Relaxed surfaces of CdSiN2 (Pna21)

Miller indices refer to the conventional cell with roughly a = 5.4 Å, b = 6.8 Å, c = 5.3 Å. A slab's termination, or an adsorbate's site, needn't be the most stable one. Unless it was free, the lattice is the bulk crystal's, which may come from another functional.

A (100) slab (8 Cd, 16 N and 8 Si atoms), relaxed in r2SCAN+rVV10:
32
Lattice="5.2388 0 0 0 6.7024 0 0 0 23.7549" pbc="T T F"
N 4.837 2.258 7.199
Cd 2.695 2.454 7.367
N 4.335 6.159 7.727
N 1.695 0.563 8.023
Si 2.721 5.957 7.96
Si 5.202 0.908 8.148
Cd 5.219 4.165 8.08
N 2.199 4.457 8.525
N 4.866 1.103 9.899
Si 2.64 4.15 10.227
Cd 2.632 0.881 10.257
N 4.341 3.869 10.336
N 1.719 2.804 10.768
Si 0.006 2.501 10.87
Cd 0 5.838 10.867
N 2.232 5.558 11.186
N 4.851 2.207 12.569
Cd 2.619 2.487 12.888
Si 2.625 5.852 12.884
N 4.338 6.155 12.987
N 1.722 0.518 13.419
Si 0.021 0.799 13.528
Cd 0.013 4.232 13.498
N 2.247 4.454 13.856
N 4.819 1.105 15.23
Si 2.582 4.259 15.606
Cd 2.599 0.814 15.675
N 4.314 3.915 15.731
Si 0.102 2.606 15.795
N 1.715 2.807 16.028
Cd 0.075 5.805 16.387
N 2.217 5.61 16.556

A (010) slab (8 Cd, 16 N and 8 Si atoms), relaxed in r2SCAN+rVV10:
32
Lattice="5.2388 0 0 0 5.3638 0 0 0 26.7047" pbc="T T F"
N 4.849 4.761 7.153
Cd 2.689 4.865 7.414
N 1.694 2.889 7.809
Si 0.082 3.319 7.811
N 4.316 2.44 8.854
Cd 0.01 0.443 9.11
Si 2.599 2.31 9.152
N 2.232 0.631 9.434
N 2.232 3.313 10.55
Si 2.63 5.003 10.821
Cd 5.229 3.069 10.894
N 4.345 5.143 11.12
N 1.722 0.178 12.202
Si 0.009 0.308 12.5
Cd 2.608 2.252 12.52
N 4.844 1.981 12.827
N 4.844 4.663 13.878
Si 0.009 2.99 14.205
Cd 2.608 4.934 14.185
N 1.722 2.86 14.503
N 4.345 2.461 15.584
Cd 5.229 0.387 15.811
Si 2.63 2.321 15.884
N 2.232 0.631 16.155
N 2.232 3.313 17.271
Cd 0.01 3.125 17.594
Si 2.599 4.992 17.553
N 4.316 5.122 17.851
N 1.694 0.207 18.896
Si 0.082 0.637 18.894
Cd 2.689 2.183 19.291
N 4.849 2.079 19.552

A (100) slab (12 Cd, 24 N and 12 Si atoms), relaxed in r2SCAN+rVV10 with the first 20 atoms held:
48
Lattice="5.2388 0 0 0 6.7024 0 0 0 29.1187" pbc="T T F"
Cd 5.236 5.871 10.937
N 2.233 5.567 11.201
N 4.853 2.216 12.554
Cd 2.617 2.519 12.818
Si 2.635 5.866 12.881
N 4.348 6.163 13.016
N 1.729 0.539 13.421
Si 0.015 0.836 13.556
Cd 5.236 4.183 13.619
N 2.233 4.487 13.883
N 4.853 1.136 15.236
Cd 2.617 0.832 15.5
Si 2.635 4.188 15.563
N 4.348 3.89 15.698
N 1.729 2.812 16.103
Si 0.015 2.515 16.238
Cd 5.236 5.871 16.301
N 2.233 5.567 16.565
N 4.853 2.216 17.918
Cd 2.617 2.519 18.182
N 4.84 2.285 7.205
Cd 2.696 2.478 7.359
N 4.337 6.182 7.711
Si 2.725 5.98 7.947
N 1.697 0.585 8.015
Si 5.203 0.927 8.145
Cd 5.22 4.193 8.093
N 2.202 4.484 8.522
N 4.869 1.116 9.896
Cd 2.632 0.888 10.234
Si 2.644 4.174 10.218
N 4.344 3.896 10.333
N 1.719 2.821 10.746
Si 0.002 2.521 10.865
Si 2.621 5.872 18.254
N 4.338 6.172 18.372
N 1.725 0.545 18.785
Si 0.025 0.823 18.901
Cd 0.012 4.239 18.885
N 2.25 4.467 19.222
N 4.821 1.133 20.597
Cd 2.6 0.842 21.026
Si 2.583 4.278 20.973
N 4.316 3.937 21.104
Si 0.105 2.629 21.172
N 1.717 2.83 21.408
Cd 0.077 5.83 21.759
N 2.221 5.636 21.914

A (110) slab (12 Cd, 24 N and 12 Si atoms), relaxed in r2SCAN+rVV10 with the first 16 atoms held:
48
Lattice="5.2388 0 0 0 8.5844 0 0 0 26.3181" pbc="T T F"
Cd 5.236 2.952 11.378
N 2.233 2.88 11.774
Si 2.635 1.177 11.853
N 4.348 1.029 12.144
Si 0.015 5.891 12.38
N 1.729 5.575 12.461
N 4.348 4.48 12.818
Si 2.635 4.163 12.898
N 1.729 0.441 13.134
Si 0.015 0.293 13.426
N 4.853 7.174 13.505
Cd 2.617 7.102 13.901
Cd 5.236 3.31 14.526
N 2.233 3.713 14.543
N 4.853 1.109 14.924
Cd 2.617 1.511 14.94
Cd 0.038 8.127 7.144
N 2.197 8.126 7.546
N 4.336 6.285 7.928
Si 2.721 6.623 8.031
N 1.712 2.244 8.266
N 4.327 1.116 8.483
Si 0.102 2.442 8.517
Si 2.6 0.835 8.633
N 1.709 5.628 8.893
Si 0.001 5.536 9.188
N 4.804 3.846 9.256
Cd 2.606 3.738 9.69
N 2.267 0.373 10.306
Cd 0.014 8.527 10.391
N 4.864 6.328 10.696
Cd 2.636 6.781 10.893
Cd 0.001 6.347 15.668
N 2.249 6.272 15.905
Si 2.641 4.564 16.042
N 4.358 4.399 16.269
N 1.726 0.381 16.648
Si 0.005 0.712 16.635
N 4.336 7.875 17.023
Si 2.618 7.533 17.137
N 1.732 3.834 17.32
Si 0.003 3.703 17.649
N 4.842 2.014 17.672
Cd 2.686 1.921 17.982
N 2.199 7.084 18.724
Cd 0.06 6.716 18.765
N 4.857 4.569 19.083
Cd 2.736 5.015 19.091

A (011) slab (12 Cd, 24 N and 12 Si atoms), relaxed in r2SCAN+rVV10 with the first 16 atoms held:
48
Lattice="5.3638 0 0 0 8.5069 0 0 0 25.853" pbc="T T F"
N 0.665 1.574 11.318
N 2.017 5.827 11.318
Si 2.344 1.091 11.45
Si 0.338 5.344 11.45
N 3.346 2.425 11.983
N 4.699 6.678 11.983
Si 5.026 2.413 12.483
Si 3.02 6.667 12.483
N 0.203 4.055 12.616
N 2.479 8.308 12.616
Cd 2.281 3.739 13.496
Cd 0.401 7.992 13.496
N 5.161 1.592 14.016
N 2.885 5.846 14.016
Cd 3.082 0.815 14.535
Cd 4.963 5.068 14.535
N 1.999 0.402 7.312
N 0.683 4.656 7.312
Si 0.437 0.104 7.673
Si 2.245 4.358 7.673
N 4.662 1.278 7.862
N 3.384 5.531 7.862
Si 3.015 1.285 8.327
Si 5.031 5.539 8.327
N 2.522 2.931 8.52
N 0.159 7.185 8.52
Cd 0.307 2.743 9.169
Cd 2.375 6.996 9.169
N 2.913 0.539 9.928
N 5.132 4.792 9.928
Cd 3.076 4.043 10.449
Cd 4.969 8.297 10.449
N 2.014 2.597 15.463
N 0.668 6.851 15.463
Si 0.339 2.115 15.564
Si 2.343 6.368 15.564
N 4.707 3.441 16.165
N 3.338 7.694 16.165
N 0.2 0.824 16.749
Si 2.998 3.419 16.661
N 2.482 5.078 16.749
Si 5.048 7.673 16.661
Cd 2.271 0.601 17.597
Cd 0.411 4.854 17.597
N 2.807 2.643 18.22
N 5.239 6.896 18.22
Cd 4.884 2.053 18.51
Cd 3.162 6.306 18.51

A (123) slab (28 Cd, 56 N and 28 Si atoms), relaxed in r2SCAN+rVV10 with the first 45 atoms held:
112
Lattice="10.0567 0 0 -1.2547 12.5869 0 0 0 24.5307" pbc="T T F"
N 7.78 6.171 10.718
Cd 4.86 0.586 10.811
Cd 4.554 3.74 10.806
N 2.535 6.494 10.831
Si 4.212 6.933 10.842
Si 3.9 10.082 10.841
Cd 9.461 1.226 11.033
N 7.695 2.666 10.984
Cd 9.156 4.38 11.028
Si 8.88 7.473 11.029
N 7.974 8.974 11.021
Si 8.568 10.622 11.028
N 2.45 2.99 11.096
N 7.264 11.764 11.285
N 2.237 10.036 11.389
N 2.781 0.239 11.654
N 4.919 10.457 12.206
Si 2.294 1.781 12.329
Cd 1.999 4.872 12.299
Cd 1.694 8.026 12.294
N -0.326 10.781 12.318
Si 1.351 11.22 12.33
N 6.368 0.673 12.508
Si 6.962 2.321 12.516
Cd 6.6 5.512 12.521
N 4.834 6.952 12.471
Cd 6.295 8.666 12.516
Si 6.019 11.759 12.517
N -0.41 7.276 12.584
N 5.658 3.463 12.773
N 0.631 1.735 12.877
N -0.08 4.525 13.141
N 3.313 2.156 13.694
N 8.125 2.48 13.806
Si -0.255 2.919 13.818
Si -0.567 6.068 13.816
Cd -0.862 9.159 13.787
Cd -1.167 12.313 13.781
Cd 4.689 0.366 14.004
Si 4.413 3.459 14.005
N 3.507 4.959 13.996
Si 4.101 6.607 14.004
Cd 3.74 9.799 14.009
N 1.973 11.238 13.959
N 6.785 11.562 14.072
N -1.138 12.566 7.264
N 2.175 10.195 7.675
N 7.353 10.097 7.753
N 2.094 6.598 7.926
Cd 8.723 8.098 7.933
N 3.686 0.441 8.02
Cd 9.15 5.082 8.048
N 6.964 6.889 8.045
Cd 3.241 8.372 7.97
Si 8.573 11.158 8.047
Si 9.578 1.236 8.128
Cd 3.787 5.283 8.09
N 2.98 3.22 8.342
Si 2.975 11.471 8.3
N 7.958 1.423 8.433
Si 4.091 1.997 8.406
N 7.27 4.221 8.684
Cd 6.154 11.926 9.148
N 0.581 1.974 9.211
Cd 6.317 8.748 9.183
N 5.446 2.215 9.347
Si 7.128 2.658 9.327
Si 6.769 5.768 9.316
Cd 1.938 0.172 9.49
Si 1.693 3.257 9.513
N 0.764 4.73 9.501
Si 1.417 6.375 9.477
Cd 1.024 9.506 9.506
N -0.659 11.014 9.547
N 4.088 11.319 9.594
N 0.059 7.501 9.74
N 5.098 5.747 9.881
N 4.349 8.547 10.131
N 2.794 7.76 14.211
N 7.812 6.044 14.335
N 7.071 8.83 14.602
N 0.408 6.42 15.193
Cd 7.517 0.894 15.295
N 5.251 6.756 15.306
Si 6.66 10.349 15.336
N 0.428 2.885 15.423
Cd 7.312 4.115 15.36
Si 6.93 7.219 15.354
N 5.306 3.311 15.493
Cd 1.715 4.68 15.522
Si 1.621 7.612 15.551
N 0.708 9.17 15.564
Si 1.296 10.819 15.567
Cd 2.168 1.482 15.772
N 0.016 12.028 15.784
N 5.005 10.378 15.947
N 5.537 0.631 16.31
Si 3.918 11.557 16.506
Si 4.712 2.158 16.566
N 7.72 10.713 16.629
Si 8.608 12.085 16.604
Si 9.433 2.59 16.728
Cd 4.122 5.238 16.685
Cd 4.224 8.365 16.726
N 2.419 11.054 16.791
N 2.528 6.999 16.908
Cd 8.965 8.852 16.854
N 9.177 0.954 16.972
N 7.495 7.312 16.965
Cd 8.995 5.797 17.111
N 3.314 2.633 17.292
N 8.458 3.745 17.335

A (210) slab (20 Cd, 40 N and 20 Si atoms), relaxed in r2SCAN+rVV10 with the first 27 atoms held:
80
Lattice="5.2388 0 0 0 14.4381 0 0 0 26.2212" pbc="T T F"
Si 0.015 6.446 10.928
Si 2.635 10.302 11.546
N 1.729 11.78 11.537
N 4.348 10.629 11.561
Si 0.015 12.106 11.552
Si 2.635 1.525 12.17
Cd 5.236 3.362 12.23
N 4.348 1.299 12.406
N 2.233 3.178 12.588
N 4.853 6.792 12.599
Cd 2.617 7.172 12.731
Cd 5.236 9.014 12.857
N 2.233 9.394 12.989
N 4.853 13.008 13
N 1.729 0.449 13.183
Si 0.015 0.223 13.418
Cd 2.617 12.824 13.358
Si 2.635 4.08 14.036
N 1.729 5.557 14.027
Si 0.015 5.884 14.042
N 4.348 4.406 14.051
Si 2.635 9.74 14.66
Cd 5.236 11.577 14.72
N 4.348 9.514 14.896
N 4.853 0.569 15.089
N 2.233 11.393 15.078
Cd 2.617 0.949 15.221
Cd 0.012 1.276 7.35
N 4.315 13.733 7.459
N 2.169 1.146 7.641
N 4.808 4.881 7.635
Si 2.688 13.992 7.612
Cd 2.686 5.308 7.723
Cd 0.134 6.966 7.872
N 2.246 7.493 8.013
N 4.77 10.941 8.069
N 1.688 12.764 8.143
Cd 2.624 10.613 8.189
Si 5.187 12.535 8.404
Si 2.612 2.134 9.018
N 4.335 2.432 9.033
N 1.71 3.597 9.008
Si 5.225 3.959 8.999
Cd 0.006 9.553 9.636
Si 2.626 7.75 9.664
N 4.341 7.516 9.951
N 2.219 9.391 10.138
N 4.877 13.05 10.123
Cd 5.233 0.815 10.334
Cd 2.623 13.346 10.276
N 2.242 1.195 10.5
N 4.866 4.766 10.569
Cd 2.617 4.628 10.779
N 1.732 6.676 10.759
Cd 0.026 2.761 15.157
N 2.245 3.191 15.528
N 4.879 6.784 15.545
Cd 2.643 6.67 15.705
N 1.746 8.687 15.739
Si 0.031 8.479 15.891
N 4.33 12.608 16.546
N 1.721 13.771 16.532
Si 0.004 14.061 16.531
Si 2.61 12.249 16.565
Si 2.638 3.491 17.197
Cd 0.029 5.262 17.157
N 4.347 3.309 17.457
N 2.238 5.153 17.614
N 4.855 8.836 17.603
Cd 2.634 9.365 17.815
Cd 0.085 11.2 17.927
N 4.821 0.529 17.983
Si 0.122 2.098 17.982
N 2.241 11.454 18.048
N 1.738 2.394 18.178
Cd 2.658 0.335 18.267
Si 2.74 6.316 18.702
Si 0.115 7.661 18.681
N 4.351 6.412 19.084
N 1.733 7.583 19.061

A (120) slab (16 Cd, 32 N and 16 Si atoms), relaxed in r2SCAN+rVV10:
64
Lattice="5.2388 0 0 0 12.6493 0 0 0 24.6196" pbc="T T F"
N 1.744 10.734 7.148
N 2.213 1.709 7.384
Cd 0.104 1.303 7.577
Cd 0.08 4.405 7.701
N 1.707 7.267 7.749
Si 0.303 10.662 7.883
N 2.216 4.494 7.965
Si 0.118 7.562 7.951
N 4.813 9.136 8.19
Cd 2.649 12.419 8.203
N 4.316 6.324 8.343
Cd 2.643 9.186 8.371
Si 2.584 2.898 8.538
Si 2.589 6.035 8.55
N 4.797 11.975 8.655
N 4.312 2.859 8.916
N 1.689 2.67 10.054
N 2.243 6.201 10.279
Si 5.227 2.603 10.38
Si 5.226 12.125 10.375
Cd 0.007 5.782 10.483
N 1.686 11.814 10.484
Cd 0.016 9.041 10.569
N 2.241 9.052 10.739
N 4.817 1.035 11.023
N 4.311 10.926 11.231
Cd 2.572 1.058 11.325
Cd 2.589 4.216 11.354
Si 2.626 7.482 11.392
Si 2.594 10.656 11.369
N 4.812 3.87 11.533
N 4.336 7.413 11.759
N 1.716 7.231 12.861
N 2.193 10.774 13.087
Si 0.007 7.162 13.227
Cd 5.192 0.938 13.295
Si 5.214 3.988 13.25
Cd 5.209 10.429 13.266
N 1.692 3.718 13.389
N 2.197 0.96 13.597
N 4.861 5.592 13.88
N 4.306 2.83 14.136
Cd 2.635 5.604 14.05
Cd 2.627 8.862 14.137
Si 2.607 2.519 14.245
Si 2.607 12.041 14.24
N 4.862 8.444 14.341
N 4.308 11.974 14.566
N 1.692 11.785 15.703
N 2.178 2.669 15.965
Si 5.209 8.609 16.07
Si 5.204 11.746 16.082
Cd 0.024 5.459 16.248
N 1.697 8.32 16.277
Cd 0.029 2.225 16.417
N 2.193 5.508 16.43
Si 2.923 3.982 16.736
Si 2.738 7.083 16.668
N 4.835 10.15 16.655
N 4.326 7.377 16.871
Cd 2.699 10.239 16.919
Cd 2.723 0.692 17.043
N 4.833 0.286 17.236
N 4.364 3.911 17.472

A (203) slab (28 Cd, 56 N and 28 Si atoms), relaxed in r2SCAN+rVV10 with the first 48 atoms held:
112
Lattice="6.7024 0 0 0 19.2019 0 0 0 23.8418" pbc="T T F"
N 6.163 5.88 10.117
N 3.89 15.481 10.117
Cd 0.832 2.521 10.237
Si 4.188 2.584 10.218
Cd 2.519 12.122 10.237
Si 5.866 12.185 10.218
Cd 4.183 6.869 10.532
Cd 5.871 16.47 10.532
N 0.539 0.295 10.627
Si 0.836 6.827 10.581
N 2.812 9.896 10.627
Si 2.515 16.428 10.581
N 4.487 0.957 10.798
N 2.216 5.768 10.792
N 5.567 10.558 10.798
N 1.136 15.369 10.792
N 3.89 3.632 11.58
N 6.163 13.233 11.58
Cd 2.519 0.274 11.7
Si 5.866 0.337 11.681
Cd 0.832 9.875 11.7
Si 4.188 9.937 11.681
Si 2.515 4.579 12.045
Cd 5.871 4.622 11.995
Si 0.836 14.18 12.045
Cd 4.183 14.223 11.995
N 0.539 7.648 12.091
N 2.812 17.249 12.091
N 1.136 3.52 12.255
N 4.487 8.311 12.262
N 2.216 13.121 12.255
N 5.567 17.912 12.262
N 6.163 1.385 13.044
N 3.89 10.986 13.044
Si 5.866 7.69 13.145
Si 4.188 17.291 13.145
Cd 2.519 7.627 13.164
Cd 0.832 17.228 13.164
Si 0.836 2.332 13.508
Cd 4.183 2.375 13.458
Si 2.515 11.933 13.508
Cd 5.871 11.976 13.458
N 2.812 5.401 13.554
N 0.539 15.002 13.554
N 2.216 1.273 13.719
N 5.567 6.064 13.725
N 1.136 10.874 13.719
N 4.487 15.664 13.725
N 4.003 0.864 7.164
Cd 1.097 6.775 7.197
N 6.051 10.465 7.164
Cd 2.254 16.376 7.197
Cd 5.906 1.809 7.546
Si 3.663 6.88 7.543
Cd 4.148 11.41 7.546
Si 6.391 16.481 7.543
N 0.432 4.777 7.616
N 2.919 14.378 7.616
N 1.139 0.713 7.879
Si 2.657 1.429 7.914
N 4.394 5.445 7.943
N 2.212 10.314 7.879
Si 0.694 11.03 7.914
N 5.66 15.046 7.943
Cd 2.38 4.629 8.599
Cd 0.971 14.23 8.599
Si 5.844 4.84 8.72
N 3.877 8.15 8.668
Si 4.21 14.441 8.72
N 6.176 17.751 8.668
Cd 5.855 9.028 8.929
Cd 4.199 18.629 8.929
Si 2.491 9.117 9.097
Si 0.86 18.718 9.097
N 2.788 2.55 9.203
N 0.563 12.151 9.203
N 1.131 8.024 9.307
N 2.22 17.624 9.307
N 5.565 3.215 9.359
N 4.488 12.816 9.359
N 6.12 8.718 14.503
N 3.934 18.319 14.503
Si 4.151 5.57 14.627
Si 5.902 15.171 14.627
Cd 0.8 5.304 14.659
Cd 2.552 14.905 14.659
Cd 4.065 9.574 14.936
Cd 5.988 19.175 14.936
Si 2.724 0.202 15.036
Si 0.627 9.803 15.036
N 0.413 3.063 15.103
N 2.939 12.664 15.103
N 4.361 4.043 15.403
N 5.693 13.644 15.403
N 2.053 8.899 15.476
N 1.298 18.5 15.476
Si 5.527 2.896 15.706
Si 4.526 12.497 15.706
N 3.815 6.785 15.823
N 6.239 16.386 15.823
Si 2.263 7.357 16.133
Si 1.088 16.958 16.133
N 4.886 1.428 16.165
Cd 2.406 3.031 16.176
N 5.167 11.029 16.165
Cd 0.945 12.632 16.176
N 3.46 1.134 16.357
Cd 5.861 7.321 16.37
N 6.593 10.735 16.357
Cd 4.193 16.922 16.37
N 1.043 6.372 16.648
N 2.308 15.973 16.648
